Relaxed point defects in Li2NbCo3O8 (P4332)

Each is one defect in a periodic cell, named by the atoms that it adds and removes. Nearby atoms may have rearranged, and its site needn't be the most stable one. Unless it was free, the lattice is the bulk crystal's, which may come from another functional.

One O vacancy (Co24Li16Nb8O63), relaxed in r2SCAN+rVV10:
111
Lattice="-8.09 -8.09 0 0 8.09 8.09 -8.09 0 -8.09" pbc="T T T"
Li -10.183 -1.958 -6.133
Li -14.07 -5.98 -5.98
Co -13.121 -3.063 -5.05
Nb -7.079 -1.009 -5.066
Co -11.153 -5.05 -5.031
O -11.241 -3.154 -5.028
O -9.069 -0.907 -4.955
Co -9.117 1.015 -5.04
O -7.168 0.991 -4.961
Li -8.039 3.971 -3.97
O -11.244 -5.028 -3.151
O -13.118 -3.151 -3.154
O -8.969 0.886 -3.165
Co -13.14 -5.031 -3.063
O -7.184 -0.907 -3.072
Nb -11.112 -3.022 -3.022
Co -9.1 -0.988 -3.015
Co -7.093 1.036 -3.041
O -5.149 1.114 -3.042
O -9.133 -2.936 -2.938
O -11.028 -1.043 -2.936
O -6.939 2.91 -2.917
Li -10.048 -6.133 -2.093
Li -10.046 1.963 -2.077
Li -14.223 -2.093 -1.958
Li -6.127 -2.077 -1.956
O -9.229 -1.139 -1.139
Nb -5.054 1.037 -1.058
O -7.045 1.113 -1.12
O -5.156 3.018 -1.097
O -8.997 -4.955 -0.979
Co -7.075 -5.04 -1.027
Co -9.078 -3.015 -1.01
O -11.026 -2.938 -1.043
Co -11.105 -1.01 -0.988
Co -3.018 -1.009 -0.996
Nb -13.156 1.011 -1.009
O -8.997 3.133 -0.964
Co -7.081 3.056 -1.031
Co -9.086 5.072 -1.009
O -7.204 -3.165 -0.879
O -13.045 -0.979 -0.907
O -4.957 -0.964 -0.907
O -11.162 0.906 -0.907
O -3.065 0.912 -0.917
O -7.213 4.929 -0.88
Li -8.148 -0.058 -0.058
Li -4.119 -3.97 0.051
Li -4.106 4.112 0.079
O -7.099 -4.961 0.922
O -8.997 -3.072 0.906
O -11.255 -0.879 0.886
O -3.161 -0.88 0.877
O -4.95 0.907 0.949
O -7.141 3.14 0.907
O -9.007 5.025 0.912
Nb -9.099 -5.066 1.011
Co -7.054 -3.041 0.997
O -6.977 -1.12 1.045
Co -13.13 -1.027 1.015
Co -5.034 -1.031 1.009
O -13.051 0.922 0.991
Co -11.131 0.997 1.036
Co -3.035 0.992 1.023
Nb -9.148 3.036 1.037
Co -7.067 5.055 0.992
O -6.981 6.982 1.04
O -9.21 1.045 1.113
O -1.108 1.04 1.109
O -11.132 2.941 1.114
O -2.996 2.935 1.11
O -5.19 5.188 1.14
O -5.18 -2.917 1.151
Li -10.167 -1.956 1.963
Li -6.019 2.071 2.071
O -6.976 -3.042 2.941
O -5.072 -1.097 2.934
O -2.902 1.14 2.9
O -11.007 1.151 2.91
O -6.98 5.094 2.935
O -5.09 6.977 2.933
Nb -7.053 -1.058 3.036
O -9.187 2.934 3.018
O -1.113 2.933 3
Co -3.055 3.014 3.032
Co -5.058 5.035 3.014
O -9.054 -0.907 3.133
O -7.183 0.949 3.14
Co -9.121 1.009 3.056
O -3.138 4.954 3.064
O -4.932 3.158 3.158
Li -12.06 0.051 3.971
Li -3.978 0.079 3.984
Li -8.011 3.984 4.112
O -8.97 0.877 4.929
O -7.178 -0.917 5.025
Co -5.076 3.032 5.035
O -3.136 3.064 4.952
O -5.026 4.952 4.954
Co -9.099 -0.996 5.072
Co -7.098 1.023 5.055
O -5.155 1.11 5.094
Nb -3.033 5.057 5.057
O -6.95 2.9 5.188
O -1.045 5.151 5.158
O -2.932 7.045 5.151
O -1.143 6.947 6.947
O -7.05 1.109 6.982
O -5.157 3 6.977
O -2.939 5.158 7.045
Li -0.069 8.021 8.021
